Relaxed crystal structures

MnCoIrSi (R-3m), relaxed in r2SCAN:
{"group": "R-3m", "cell": {"a": 4.113, "c": 20.106}, "sites": [["Si", "3a", 0, 0, 0], ["Si", "3b", 0, 0, 0.5], ["Co", "6c", 0, 0, 0.124], ["Mn", "6c", 0, 0, 0.2426], ["Ir", "6c", 0, 0, 0.3749]]}
